Relaxed structures: KCuH2

Films of KCuH2 with (110) faces were cut to different thicknesses. Each has the bulk's composition, and bare surfaces. Indices refer to the conventional cell of the ordered crystal (C2/m). The in-plane lattice was held at the bulk's, and all atoms relaxed.

KCuH2 (C2/m), relaxed in PBEsol:
{"group": "C2/m", "cell": {"a": 11.051, "b": 4.617, "c": 5.607, "beta": 120.17}, "sites": [["Cu", "4g", 0, 0.2502, 0], ["H", "4i", 0.0056, 0.5, 0.7841], ["H", "4i", 0.1303, 0, 0.1354], ["K", "4i", 0.1785, 0, 0.6804]]}

The (110) surface of KCuH2 (C2/m), 4.2 Å film, relaxed in PBEsol:
8
Lattice="5.6069 -0.0041 0 -2.7785 5.3067 0 0 0 16.0738" pbc="T T F"
H 2.547 4.18 6.457
K -0.181 4.155 6.681
Cu 5.403 0.16 7.296
H 4.57 1.563 7.605
H 1.036 0.441 8.469
Cu 0.202 1.845 8.778
K 3.008 3.157 9.393
H 0.28 3.132 9.617

The (110) surface of KCuH2 (C2/m), 4.2 Å film, relaxed in r2SCAN:
8
Lattice="5.6606 -0.0128 0 -2.8134 5.33 0 0 0 16.0738" pbc="T T F"
H 2.569 4.213 6.441
K -0.194 4.175 6.669
Cu 5.451 0.162 7.283
H 4.626 1.564 7.602
H 1.03 0.439 8.472
Cu 0.205 1.841 8.791
K 3.037 3.158 9.405
H 0.274 3.121 9.633

The (110) surface of KCuH2 (C2/m), 8.3 Å film, relaxed in PBEsol:
16
Lattice="5.6069 -0.0041 0 -2.7785 5.3067 0 0 0 20.2307" pbc="T T F"
H 2.862 4.479 6.117
K 0.057 4.038 6.619
Cu 0.038 0.319 7.142
H 4.516 1.365 7.826
H 1.294 0.757 8.24
Cu 0.06 1.586 9.038
K 2.935 3.49 9.299
H 0.231 3.126 9.654
H -0.234 0.892 10.576
K 2.669 0.523 10.931
Cu -0.063 2.431 11.193
H -1.297 3.26 11.991
H 1.088 2.649 12.405
Cu -0.04 3.698 13.089
K 2.769 5.282 13.611
H -0.036 4.841 14.114

The (110) surface of KCuH2 (C2/m), 8.3 Å film, relaxed in r2SCAN:
16
Lattice="5.6606 -0.0128 0 -2.8134 5.33 0 0 0 20.2307" pbc="T T F"
H 2.864 4.501 6.118
K 0.033 4.054 6.604
Cu 0.019 0.327 7.135
H 4.563 1.373 7.821
H 1.286 0.753 8.238
Cu 0.058 1.594 9.036
K 2.959 3.492 9.297
H 0.236 3.136 9.649
H -0.245 0.896 10.582
K 2.693 0.527 10.934
Cu -0.068 2.438 11.195
H -1.295 3.278 11.992
H 1.088 2.646 12.409
Cu -0.028 3.705 13.095
K 2.805 5.295 13.627
H -0.026 4.848 14.112

The (110) surface of KCuH2 (C2/m), 12.5 Å film, relaxed in PBEsol:
24
Lattice="5.6069 -0.0041 0 -2.7785 5.3067 0 0 0 24.3876" pbc="T T F"
H 3.107 4.541 6.106
K 0.281 4.123 6.592
Cu 0.265 0.391 7.119
H 4.715 1.405 7.799
H 1.512 0.877 8.206
Cu 0.253 1.66 9.011
K 3.109 3.503 9.21
H 0.391 3.219 9.597
H -0.035 0.974 10.538
K 2.828 0.519 10.905
Cu 0.105 2.546 11.146
H -1.206 3.244 11.974
H 1.201 2.782 12.413
Cu -0.109 3.48 13.241
K -0.054 0.201 13.482
H 0.031 5.053 13.849
H -0.395 2.808 14.791
K 2.493 2.519 15.178
Cu -0.258 4.366 15.376
H -1.516 5.149 16.181
H 0.888 4.617 16.589
Cu 2.509 0.328 17.268
K -0.285 1.904 17.795
H 2.495 1.481 18.282

The (110) surface of KCuH2 (C2/m), 12.5 Å film, relaxed in r2SCAN:
24
Lattice="5.6606 -0.0128 0 -2.8134 5.33 0 0 0 24.3876" pbc="T T F"
H 3.099 4.572 6.09
K 0.247 4.139 6.57
Cu 0.236 0.399 7.106
H 4.743 1.397 7.8
H 1.491 0.878 8.195
Cu 0.237 1.661 9.009
K 3.119 3.508 9.208
H 0.376 3.226 9.585
H -0.041 0.973 10.544
K 2.852 0.523 10.9
Cu 0.099 2.554 11.145
H -1.216 3.246 11.98
H 1.203 2.802 12.408
Cu -0.113 3.494 13.243
K -0.052 0.195 13.488
H 0.028 5.074 13.843
H -0.39 2.821 14.802
K 2.528 2.527 15.18
Cu -0.251 4.387 15.378
H -1.505 5.17 16.192
H 0.903 4.638 16.587
Cu 2.563 0.319 17.281
K -0.261 1.909 17.817
H 2.548 1.463 18.298

The (110) surface of KCuH2 (C2/m), 16.6 Å film, relaxed in PBEsol:
32
Lattice="5.6069 -0.0041 0 -2.7785 5.3067 0 0 0 28.5445" pbc="T T F"
H 3.14 4.582 6.082
K 0.323 4.162 6.571
Cu 0.305 0.426 7.102
H 4.718 1.36 7.849
H 1.563 0.991 8.125
Cu 0.304 1.707 8.986
K 3.148 3.573 9.217
H 0.405 3.282 9.538
H 0.117 1.035 10.534
K 2.956 0.579 10.837
Cu 0.214 2.626 11.11
H -1.088 3.258 11.997
H 1.364 2.961 12.307
Cu 0.056 3.559 13.212
K 0.077 0.241 13.43
H 0.136 5.154 13.786
H -0.142 2.881 14.758
K 2.696 2.487 15.114
Cu -0.062 4.476 15.333
H -1.369 5.074 16.237
H 1.082 4.777 16.547
Cu 2.558 0.103 17.435
K -0.183 2.15 17.708
H 2.656 1.693 18.011
H -0.411 4.753 19.006
K 2.453 4.458 19.327
Cu 2.468 1.021 19.558
H 1.21 1.737 20.42
H 3.662 1.364 20.695
Cu 2.468 2.302 21.442
K -0.328 3.873 21.973
H 2.461 3.449 22.463

The (110) surface of KCuH2 (C2/m), 16.6 Å film, relaxed in r2SCAN:
32
Lattice="5.6606 -0.0128 0 -2.8134 5.33 0 0 0 28.5445" pbc="T T F"
H 3.146 4.61 6.064
K 0.299 4.172 6.552
Cu 0.286 0.427 7.091
H 4.76 1.354 7.842
H 1.551 0.968 8.131
Cu 0.295 1.696 8.989
K 3.167 3.561 9.209
H 0.402 3.274 9.538
H 0.098 1.018 10.538
K 2.972 0.566 10.839
Cu 0.203 2.613 11.116
H -1.104 3.245 12.004
H 1.352 2.944 12.319
Cu 0.041 3.558 13.217
K 0.073 0.234 13.445
H 0.132 5.167 13.77
H -0.15 2.897 14.775
K 2.722 2.5 15.1
Cu -0.06 4.506 15.328
H -1.37 5.12 16.226
H 1.086 4.819 16.54
Cu 2.592 0.121 17.428
K -0.177 2.168 17.706
H 2.697 1.716 18.006
H -0.42 4.79 19.006
K 2.475 4.49 19.336
Cu 2.5 1.038 19.555
H 1.244 1.765 20.414
H 3.695 1.367 20.703
Cu 2.509 2.307 21.454
K -0.318 3.892 21.993
H 2.497 3.441 22.481
